Relaxed structures: F-43m ZnS(110) on P42/mnm MgH2(100)

2 cells of ZnS(110) on 3 of MgH2(100), with [001] along [01-1]; the film is strained by +1.9% and −3.6% in the plane and +0.7% along its normal. The learned potential PET-MAD placed the film on the substrate, for up to three pairs of terminations. DFT then relaxed up to 6 Å on each side of the interface, with the rest of the substrate held and the rest of the film rigid, and the same atoms of each slab alone.

The interface (54 H, 27 Mg, 20 S and 20 Zn atoms), relaxed in r2SCAN+rVV10:
121
Lattice="2.9877 4.4675 0 -5.9754 4.4675 0 0 0 51.84" pbc="T T F"
H -4.485 5.125 6.812
H -1.498 5.125 6.812
H 1.49 5.125 6.812
Mg -0.003 0.104 7.779
Mg -2.99 4.572 7.779
Mg -0.003 4.572 7.779
H -4.484 3.487 8.612
H -1.496 3.487 8.612
H 1.492 3.488 8.612
H 0.001 1.291 9.24
H -2.987 5.758 9.24
H 0 5.758 9.24
Mg -1.492 2.234 10.051
Mg -4.48 6.702 10.051
Mg -1.492 6.702 10.051
H -2.986 3.107 10.921
H 0.002 3.107 10.921
H -2.986 7.575 10.921
H -4.481 5.345 11.421
H -1.493 5.345 11.421
H 1.495 5.345 11.421
Mg 0 0 12.271
Mg -2.988 4.468 12.271
Mg 0 4.468 12.271
H -4.481 3.595 13.144
H -1.494 3.595 13.144
H 1.494 3.596 13.144
H 0 1.362 13.633
H -2.988 5.829 13.633
H 0 5.829 13.633
Mg -1.494 2.234 14.505
Mg 1.494 2.234 14.505
Mg -1.494 6.701 14.505
H -2.988 3.106 15.377
H 0 3.106 15.377
H -2.988 7.573 15.377
H -4.482 5.34 15.867
H -1.494 5.34 15.867
H 1.494 5.34 15.867
Mg 0 0 16.739
Mg -2.988 4.468 16.739
Mg 0 4.468 16.739
H -4.481 3.595 17.611
H -1.494 3.595 17.611
H 1.494 3.596 17.611
H 0 1.362 18.101
H -2.988 5.829 18.101
H 0 5.829 18.101
Mg -1.494 2.234 18.973
Mg 1.494 2.234 18.973
Mg -1.494 6.701 18.973
H -2.988 3.106 19.845
H 0 3.106 19.845
H -2.988 7.573 19.845
H -4.482 5.34 20.335
H -1.494 5.34 20.335
H 1.494 5.34 20.335
Mg -2.981 4.479 21.2
Mg 0.005 4.458 21.219
Mg 2.98 4.468 21.201
H -4.485 3.63 22.095
H -1.496 3.602 22.078
H 1.506 3.587 22.111
H 0.011 1.367 22.523
H 0.004 5.877 22.526
H -2.995 5.824 22.578
Mg -1.484 2.213 23.418
Mg -1.477 6.764 23.417
Mg -4.507 6.631 23.471
H -0.024 3.076 24.249
H -2.93 3.124 24.405
H -2.997 7.439 24.418
H -1.393 5.338 24.606
H 1.61 5.296 24.72
H -4.62 5.177 24.873
Mg 0.141 4.494 25.449
Mg -2.899 4.712 25.592
Mg -3.016 8.564 25.991
H 1.267 3.424 26.483
H -1.245 4.425 26.627
H -3.051 6.289 26.666
S -3.942 3.614 27.647
S -0.687 1.444 27.734
Zn -4.336 6.242 27.692
Zn -1.606 3.537 27.952
S -0.772 4.813 29.684
Zn 1.564 4.84 29.65
Zn -1.497 7.026 29.658
S -3.775 7.089 29.745
S -0.794 1.483 31.592
S -3.761 3.697 31.564
Zn -1.459 3.706 31.599
Zn -4.476 5.905 31.606
S -0.779 4.827 33.495
Zn 1.521 4.82 33.495
S -3.767 7.061 33.495
Zn -1.467 7.053 33.495
S -0.779 1.477 35.406
S -3.767 3.71 35.406
Zn -1.467 3.703 35.406
Zn -4.455 5.936 35.406
S -0.779 4.827 37.317
Zn 1.521 4.82 37.317
S -3.767 7.061 37.317
Zn -1.467 7.053 37.317
S -0.779 1.477 39.229
S -3.767 3.71 39.229
Zn -1.467 3.703 39.229
Zn -4.455 5.936 39.229
Zn 1.516 4.807 41.108
Zn -1.471 7.041 41.108
S -0.788 4.812 41.16
S -3.776 7.045 41.16
S -0.778 1.479 43.021
S -3.766 3.712 43.021
Zn -1.466 3.713 43.134
Zn -4.454 5.947 43.134
Zn 1.327 4.488 44.51
Zn -1.661 6.722 44.51
S -0.816 4.737 45.092
S -3.804 6.971 45.092

The strained slab of F-43m ZnS(110) alone (20 S and 20 Zn atoms), relaxed in r2SCAN+rVV10:
40
Lattice="2.9877 4.4675 0 -5.9754 4.4675 0 0 0 30.72" pbc="T T F"
S -0.808 1.39 6.628
S -3.796 3.624 6.628
Zn -1.655 3.374 7.209
Zn -4.643 5.607 7.209
Zn 1.534 4.83 8.589
Zn -1.454 7.065 8.589
S -0.765 4.831 8.7
S -3.753 7.064 8.7
S -0.77 1.461 10.565
S -3.757 3.694 10.564
Zn -1.454 3.69 10.612
Zn -4.442 5.923 10.612
S -0.758 4.829 12.495
Zn 1.542 4.821 12.495
S -3.746 7.063 12.495
Zn -1.446 7.055 12.495
S -0.758 1.478 14.406
S -3.746 3.712 14.406
Zn -1.446 3.704 14.406
Zn -4.434 5.938 14.406
S -0.758 4.829 16.317
Zn 1.542 4.821 16.317
S -3.746 7.063 16.317
Zn -1.446 7.055 16.317
S -0.758 1.478 18.229
S -3.746 3.712 18.229
Zn -1.446 3.704 18.229
Zn -4.434 5.938 18.229
Zn 1.537 4.809 20.108
Zn -1.451 7.043 20.108
S -0.767 4.813 20.16
S -3.755 7.047 20.16
S -0.757 1.48 22.021
S -3.745 3.714 22.021
Zn -1.446 3.715 22.134
Zn -4.433 5.948 22.134
Zn 1.347 4.49 23.51
Zn -1.64 6.724 23.51
S -0.795 4.739 24.092
S -3.783 6.973 24.092
